Relaxed surfaces of Ba2PdFe3As4 (Ibam)

Miller indices refer to the conventional cell with roughly a = 11.6 Å, b = 12.8 Å, c = 5.8 Å. A slab's termination, or an adsorbate's site, needn't be the most stable one. Unless it was free, the lattice is the bulk crystal's, which may come from another functional.

A (010) slab (16 As, 8 Ba, 12 Fe and 4 Pd atoms), relaxed in r2SCAN:
40
Lattice="5.8614 0 0 0 11.4742 0 0 0 28.411" pbc="T T F"
Ba 2.93 1.581 8.306
Ba 0.001 9.893 8.306
As 0 1.618 9.602
As 2.931 4.425 9.591
As 0 7.049 9.591
As 2.931 9.856 9.602
Pd 1.465 0 11.025
Pd 4.396 0 11.025
Fe 1.439 3.033 10.967
Fe 4.422 3.033 10.968
Fe 1.465 5.737 10.987
Fe 4.396 5.737 10.986
Fe 1.492 8.442 10.967
Fe 4.37 8.442 10.968
As 2.93 1.665 12.273
As 0 9.809 12.273
As 0 4.367 12.403
As 2.931 7.107 12.403
Ba 0 1.395 14.084
Ba 2.931 10.079 14.084
Ba 2.931 4.342 14.327
Ba 0 7.132 14.327
As 2.931 1.37 16.007
As 0 10.104 16.007
As 0 4.072 16.138
As 2.93 7.402 16.138
Fe 1.465 0 17.424
Fe 4.396 0 17.425
Fe 1.492 2.705 17.444
Fe 4.37 2.705 17.443
Pd 1.465 5.737 17.386
Pd 4.396 5.737 17.386
Fe 1.439 8.77 17.444
Fe 4.422 8.77 17.443
As 0 1.312 18.82
As 2.931 4.119 18.809
As 0 7.355 18.809
As 2.931 10.162 18.82
Ba 0.001 4.156 20.105
Ba 2.93 7.318 20.105

A (110) slab (32 As, 16 Ba, 24 Fe and 8 Pd atoms), relaxed in r2SCAN with the first 36 atoms held:
80
Lattice="5.8614 0 0 0 17.2623 0 0 0 31.8626" pbc="T T F"
Fe 1.465 6.621 12.125
Fe 4.396 6.621 12.125
Fe 1.465 15.253 12.125
Fe 4.396 15.253 12.125
As 0 8.512 12.296
As 2.931 17.143 12.296
Ba 2.931 3.229 13.378
Ba 0 11.86 13.378
As 2.931 6.571 14.023
As 0 15.202 14.023
Pd 1.465 0 14.384
Pd 4.396 0 14.384
Pd 1.465 8.631 14.384
Pd 4.396 8.631 14.384
As 0 2.06 14.745
As 2.931 10.692 14.745
Ba 0 5.402 15.39
Ba 2.931 14.033 15.39
As 2.931 0.119 16.473
As 0 8.75 16.473
Fe 1.465 2.01 16.643
Fe 4.396 2.01 16.643
Fe 1.465 10.641 16.643
Fe 4.396 10.641 16.643
As 2.931 3.957 16.717
As 0 12.588 16.717
Ba 2.931 7.256 17.474
Ba 0 15.888 17.474
As 0 1.857 18.586
As 2.931 10.488 18.586
Fe 1.465 3.813 18.67
Fe 4.396 3.813 18.67
Fe 1.465 12.445 18.67
Fe 4.396 12.445 18.67
As 0 5.77 18.755
As 2.931 14.401 18.755
As 0 1.176 7.909
As 2.931 9.807 7.909
As 0 5.067 8.119
As 2.931 13.699 8.119
Fe 1.307 3.062 8.267
Fe 4.554 3.062 8.267
Fe 1.623 11.693 8.267
Fe 4.238 11.693 8.267
Ba 0 8.219 8.75
Ba 2.931 16.85 8.75
As 2.931 2.877 9.984
As 0 11.508 9.984
Fe 1.435 4.857 10.104
Fe 4.426 4.857 10.104
Fe 1.496 13.488 10.104
Fe 4.366 13.488 10.104
As 2.931 6.789 10.201
As 0 15.42 10.201
Ba 0 1.341 11.314
Ba 2.931 9.972 11.314
As 0 4.657 12.083
As 2.931 13.289 12.083
Ba 2.931 0.421 19.79
Ba 0 9.052 19.79
As 2.931 3.667 20.661
Fe 1.439 5.586 20.698
Fe 4.423 5.586 20.698
As 0 12.298 20.661
Fe 1.492 14.218 20.698
Fe 4.369 14.218 20.698
As 2.931 7.452 20.768
As 0 16.084 20.768
Ba 0 2.235 21.993
Ba 2.931 10.866 21.993
As 0 5.561 22.629
Pd 1.348 7.773 22.626
Pd 4.514 7.773 22.626
As 2.931 14.192 22.629
Pd 1.583 16.404 22.626
Pd 4.279 16.404 22.626
As 2.931 1.079 23.385
As 0 9.71 23.385
Ba 2.931 4.982 23.791
Ba 0 13.613 23.791
